Relaxed structures from a DFT study of CCHCC(C)O adsorbed on Ir(211)

They can include metastable forms and reference structures, such as a clean host or a free molecule. Learned potentials proposed many of the starting structures, and made any amorphous part.

A slab (C5HIr72O), relaxed in rev-vdW-DF2 with the first 36 atoms held:
79
Lattice="10.5678 0 0 -2.1136 10.3543 0 0 0 25" pbc="T T F"
Ir 9.511 0.863 6
Ir 7.397 2.589 6
Ir 5.284 4.314 6
Ir 3.17 6.04 6
Ir 1.057 7.766 6
Ir -1.057 9.492 6
Ir 3.523 0 6.788
Ir 1.409 1.726 6.788
Ir -0.705 3.451 6.788
Ir 7.75 5.177 6.788
Ir 5.636 6.903 6.788
Ir 3.523 8.629 6.788
Ir 5.988 0.863 7.575
Ir 3.875 2.589 7.575
Ir 1.761 4.314 7.575
Ir -0.352 6.04 7.575
Ir 8.102 7.766 7.575
Ir 5.988 9.492 7.575
Ir 0 0 8.363
Ir 8.454 1.726 8.363
Ir 6.341 3.451 8.363
Ir 4.227 5.177 8.363
Ir 2.114 6.903 8.363
Ir 0 8.629 8.363
Ir 2.466 0.863 9.151
Ir 0.352 2.589 9.151
Ir 8.806 4.314 9.151
Ir 6.693 6.04 9.151
Ir 4.579 7.766 9.151
Ir 2.466 9.492 9.151
Ir 7.045 0 9.938
Ir 4.932 1.726 9.938
Ir 2.818 3.451 9.938
Ir 0.705 5.177 9.938
Ir -1.409 6.903 9.938
Ir 7.045 8.629 9.938
Ir 9.504 0.854 10.713
Ir 7.385 2.567 10.718
Ir 5.272 4.293 10.707
Ir 3.158 6.026 10.702
Ir 1.038 7.75 10.707
Ir -1.076 9.475 10.718
Ir 7.73 5.154 11.45
Ir 1.39 10.33 11.449
Ir 1.394 1.705 11.462
Ir 9.846 3.433 11.462
Ir 5.607 6.886 11.488
Ir 3.512 8.597 11.488
Ir 1.763 4.317 12.245
Ir 5.996 0.854 12.252
Ir 3.869 2.602 12.278
Ir -0.338 6.038 12.278
Ir 8.091 7.771 12.252
Ir 5.992 9.496 12.252
Ir 6.338 3.442 13.124
Ir 4.248 5.169 13.066
Ir 2.101 6.922 13.067
Ir -0.009 8.624 13.124
Ir 0 0.007 13.158
Ir 8.461 1.728 13.157
Ir 2.453 0.832 13.769
Ir 0.34 2.575 13.773
Ir 8.778 4.296 13.77
Ir 6.711 5.992 13.773
Ir 2.415 9.5 13.773
Ir 4.503 7.672 13.944
Ir 4.866 1.66 14.505
Ir 9.107 6.826 14.505
Ir 6.972 0.038 14.578
Ir 2.814 3.434 14.576
Ir 0.687 5.171 14.576
Ir 7.096 8.565 14.579
C 2.427 5.13 15.468
C 5.424 8.804 15.592
C 3.981 7.034 15.809
C 3.169 6.04 16.281
C 4.749 7.973 16.671
H 3.075 5.923 17.371
O 4.831 8.061 17.874

A slab (C5HIr72O), relaxed in rev-vdW-DF2 with the first 36 atoms held:
79
Lattice="10.5678 0 0 -2.1136 10.3543 0 0 0 25" pbc="T T F"
Ir 9.511 0.863 6
Ir 7.397 2.589 6
Ir 5.284 4.314 6
Ir 3.17 6.04 6
Ir 1.057 7.766 6
Ir -1.057 9.492 6
Ir 3.523 0 6.788
Ir 1.409 1.726 6.788
Ir -0.705 3.451 6.788
Ir 7.75 5.177 6.788
Ir 5.636 6.903 6.788
Ir 3.523 8.629 6.788
Ir 5.988 0.863 7.575
Ir 3.875 2.589 7.575
Ir 1.761 4.314 7.575
Ir -0.352 6.04 7.575
Ir 8.102 7.766 7.575
Ir 5.988 9.492 7.575
Ir 0 0 8.363
Ir 8.454 1.726 8.363
Ir 6.341 3.451 8.363
Ir 4.227 5.177 8.363
Ir 2.114 6.903 8.363
Ir 0 8.629 8.363
Ir 2.466 0.863 9.151
Ir 0.352 2.589 9.151
Ir 8.806 4.314 9.151
Ir 6.693 6.04 9.151
Ir 4.579 7.766 9.151
Ir 2.466 9.492 9.151
Ir 7.045 0 9.938
Ir 4.932 1.726 9.938
Ir 2.818 3.451 9.938
Ir 0.705 5.177 9.938
Ir -1.409 6.903 9.938
Ir 7.045 8.629 9.938
Ir 9.503 0.84 10.706
Ir 7.394 2.568 10.704
Ir 5.266 4.296 10.7
Ir 3.161 6.018 10.727
Ir 1.053 7.754 10.713
Ir -1.063 9.478 10.705
Ir 1.38 1.703 11.457
Ir 9.843 3.44 11.492
Ir 7.725 5.147 11.477
Ir 5.613 6.855 11.478
Ir 3.509 8.603 11.46
Ir 1.391 10.34 11.456
Ir 5.985 0.858 12.25
Ir 3.853 2.586 12.216
Ir 8.11 7.76 12.244
Ir 5.988 9.503 12.249
Ir 1.745 4.327 12.284
Ir -0.338 6.054 12.257
Ir 0.023 0 13.137
Ir 8.454 1.694 13.117
Ir 6.306 3.429 13.08
Ir 2.12 6.88 13.147
Ir 0.057 8.647 13.111
Ir 4.276 5.183 13.251
Ir 2.458 0.863 13.784
Ir 0.341 2.536 13.775
Ir 8.757 4.206 13.828
Ir 4.577 7.78 13.787
Ir 2.473 9.467 13.781
Ir 6.733 6.125 13.891
Ir 4.878 1.684 14.501
Ir 2.788 3.421 14.545
Ir 6.995 8.647 14.513
Ir 4.878 10.302 14.502
Ir 0.679 5.096 14.604
Ir -1.423 7.119 14.572
C 4.873 3.786 14.79
C 7.054 4.885 15.435
C 9.456 5.414 15.487
C 5.773 4.235 15.915
C 8.342 4.625 16.001
H 8.48 3.847 16.762
O 5.524 4.131 17.102

A slab (C5HIr72O), relaxed in rev-vdW-DF2 with the first 36 atoms held:
79
Lattice="10.5678 0 0 -2.1136 10.3543 0 0 0 25" pbc="T T F"
Ir 9.511 0.863 6
Ir 7.397 2.589 6
Ir 5.284 4.314 6
Ir 3.17 6.04 6
Ir 1.057 7.766 6
Ir -1.057 9.492 6
Ir 3.523 0 6.788
Ir 1.409 1.726 6.788
Ir -0.705 3.451 6.788
Ir 7.75 5.177 6.788
Ir 5.636 6.903 6.788
Ir 3.523 8.629 6.788
Ir 5.988 0.863 7.575
Ir 3.875 2.589 7.575
Ir 1.761 4.314 7.575
Ir -0.352 6.04 7.575
Ir 8.102 7.766 7.575
Ir 5.988 9.492 7.575
Ir 0 0 8.363
Ir 8.454 1.726 8.363
Ir 6.341 3.451 8.363
Ir 4.227 5.177 8.363
Ir 2.114 6.903 8.363
Ir 0 8.629 8.363
Ir 2.466 0.863 9.151
Ir 0.352 2.589 9.151
Ir 8.806 4.314 9.151
Ir 6.693 6.04 9.151
Ir 4.579 7.766 9.151
Ir 2.466 9.492 9.151
Ir 7.045 0 9.938
Ir 4.932 1.726 9.938
Ir 2.818 3.451 9.938
Ir 0.705 5.177 9.938
Ir -1.409 6.903 9.938
Ir 7.045 8.629 9.938
Ir 9.498 0.852 10.704
Ir 7.381 2.569 10.718
Ir 5.278 4.301 10.717
Ir 3.161 6.024 10.711
Ir 1.045 7.74 10.71
Ir -1.065 9.466 10.722
Ir 1.399 1.696 11.471
Ir 9.853 3.43 11.455
Ir 7.728 5.15 11.469
Ir 5.618 6.881 11.464
Ir 3.499 8.612 11.457
Ir 1.365 10.322 11.491
Ir 3.88 2.595 12.248
Ir 1.776 4.319 12.249
Ir 8.092 7.769 12.25
Ir 5.976 0.873 12.253
Ir -0.349 6.032 12.257
Ir 5.996 9.509 12.26
Ir 10.548 0.027 13.085
Ir 8.455 1.716 13.129
Ir 6.339 3.46 13.145
Ir 4.218 5.176 13.133
Ir 2.133 6.911 13.129
Ir 0.006 8.65 13.264
Ir 0.327 2.596 13.776
Ir 8.799 4.276 13.784
Ir 6.69 6.027 13.796
Ir 4.582 7.759 13.784
Ir 2.502 9.473 13.783
Ir 2.434 0.838 13.877
Ir 0.665 5.104 14.501
Ir 9.111 6.828 14.53
Ir 6.977 8.584 14.51
Ir 4.888 10.299 14.503
Ir 4.959 1.699 14.6
Ir 2.761 3.463 14.603
C -0.692 8.505 15.138
C 2.246 0.278 15.786
C 3.585 2.246 15.862
C -0.427 9.425 16.17
C 2.839 1.279 16.745
H -0.609 9.181 17.223
O 2.745 1.276 17.953

A slab (C5HIr72O), relaxed in rev-vdW-DF2 with the first 36 atoms held:
79
Lattice="10.5678 0 0 -2.1136 10.3543 0 0 0 25" pbc="T T F"
Ir 9.511 0.863 6
Ir 7.397 2.589 6
Ir 5.284 4.314 6
Ir 3.17 6.04 6
Ir 1.057 7.766 6
Ir -1.057 9.492 6
Ir 3.523 0 6.788
Ir 1.409 1.726 6.788
Ir -0.705 3.451 6.788
Ir 7.75 5.177 6.788
Ir 5.636 6.903 6.788
Ir 3.523 8.629 6.788
Ir 5.988 0.863 7.575
Ir 3.875 2.589 7.575
Ir 1.761 4.314 7.575
Ir -0.352 6.04 7.575
Ir 8.102 7.766 7.575
Ir 5.988 9.492 7.575
Ir 0 0 8.363
Ir 8.454 1.726 8.363
Ir 6.341 3.451 8.363
Ir 4.227 5.177 8.363
Ir 2.114 6.903 8.363
Ir 0 8.629 8.363
Ir 2.466 0.863 9.151
Ir 0.352 2.589 9.151
Ir 8.806 4.314 9.151
Ir 6.693 6.04 9.151
Ir 4.579 7.766 9.151
Ir 2.466 9.492 9.151
Ir 7.045 0 9.938
Ir 4.932 1.726 9.938
Ir 2.818 3.451 9.938
Ir 0.705 5.177 9.938
Ir -1.409 6.903 9.938
Ir 7.045 8.629 9.938
Ir 9.493 0.844 10.715
Ir 7.394 2.584 10.71
Ir 5.277 4.303 10.705
Ir 3.166 6.015 10.701
Ir 1.044 7.749 10.721
Ir -1.088 9.474 10.707
Ir 1.39 1.677 11.479
Ir 9.852 3.423 11.464
Ir 7.737 5.163 11.453
Ir 5.62 6.879 11.457
Ir 3.511 8.61 11.48
Ir 1.39 10.325 11.461
Ir 1.766 4.324 12.249
Ir 8.097 7.747 12.248
Ir 6.009 0.887 12.253
Ir 3.89 2.581 12.252
Ir -0.35 6.039 12.257
Ir 5.965 9.502 12.276
Ir 8.451 1.726 13.14
Ir 6.386 3.469 13.111
Ir 4.248 5.175 13.139
Ir 2.112 6.871 13.101
Ir -0.017 8.613 13.102
Ir 0.03 0.071 13.252
Ir 0.361 2.615 13.788
Ir 8.809 4.313 13.786
Ir 6.69 6.038 13.794
Ir 4.566 7.704 13.767
Ir 2.453 9.397 13.791
Ir 2.506 0.94 13.889
Ir 2.786 3.456 14.512
Ir 0.675 5.104 14.504
Ir 4.917 1.87 14.566
Ir 9.127 6.769 14.589
Ir 7.004 8.615 14.557
Ir 4.896 10.254 14.612
C -1.74 9.312 14.839
C 0.679 9.909 15.348
C 5.189 0.172 15.512
C -0.458 8.963 15.46
C 1.98 9.658 15.934
O -0.416 7.823 16.118
H 2.133 8.817 16.619

A slab (C5HIr72O), relaxed in rev-vdW-DF2 with the first 36 atoms held:
79
Lattice="10.5678 0 0 -2.1136 10.3543 0 0 0 25" pbc="T T F"
Ir 9.511 0.863 6
Ir 7.397 2.589 6
Ir 5.284 4.314 6
Ir 3.17 6.04 6
Ir 1.057 7.766 6
Ir -1.057 9.492 6
Ir 3.523 0 6.788
Ir 1.409 1.726 6.788
Ir -0.705 3.451 6.788
Ir 7.75 5.177 6.788
Ir 5.636 6.903 6.788
Ir 3.523 8.629 6.788
Ir 5.988 0.863 7.575
Ir 3.875 2.589 7.575
Ir 1.761 4.314 7.575
Ir -0.352 6.04 7.575
Ir 8.102 7.766 7.575
Ir 5.988 9.492 7.575
Ir 0 0 8.363
Ir 8.454 1.726 8.363
Ir 6.341 3.451 8.363
Ir 4.227 5.177 8.363
Ir 2.114 6.903 8.363
Ir 0 8.629 8.363
Ir 2.466 0.863 9.151
Ir 0.352 2.589 9.151
Ir 8.806 4.314 9.151
Ir 6.693 6.04 9.151
Ir 4.579 7.766 9.151
Ir 2.466 9.492 9.151
Ir 7.045 0 9.938
Ir 4.932 1.726 9.938
Ir 2.818 3.451 9.938
Ir 0.705 5.177 9.938
Ir -1.409 6.903 9.938
Ir 7.045 8.629 9.938
Ir 9.503 0.853 10.71
Ir 7.383 2.57 10.719
Ir 5.271 4.296 10.716
Ir 3.157 6.023 10.712
Ir 1.042 7.749 10.716
Ir -1.072 9.474 10.719
Ir 1.389 1.697 11.467
Ir 9.839 3.426 11.467
Ir 7.731 5.159 11.452
Ir 5.607 6.877 11.477
Ir 3.503 8.595 11.477
Ir 1.395 10.332 11.452
Ir 1.752 4.303 12.219
Ir 5.999 9.505 12.245
Ir 5.997 0.861 12.254
Ir 3.878 2.588 12.264
Ir -0.353 6.044 12.264
Ir 8.098 7.774 12.254
Ir 0 0.004 13.148
Ir 8.458 1.727 13.148
Ir 6.33 3.456 13.131
Ir 0.007 8.619 13.131
Ir 4.22 5.195 13.168
Ir 2.133 6.899 13.167
Ir 2.452 0.828 13.778
Ir 0.343 2.577 13.783
Ir 8.776 4.293 13.777
Ir 6.718 6.007 13.779
Ir 4.573 7.758 13.832
Ir 2.429 9.51 13.779
Ir 4.869 1.663 14.5
Ir 2.784 3.415 14.52
Ir 0.676 5.136 14.52
Ir 9.11 6.829 14.5
Ir 6.991 0.021 14.598
Ir 7.077 8.58 14.599
C 2.715 5.48 14.875
C 4.142 7.231 15.734
C 5.637 9.061 15.812
C 3.296 6.194 16.002
C 4.858 8.11 16.703
H 3.05 5.894 17.028
O 4.831 8.082 17.914
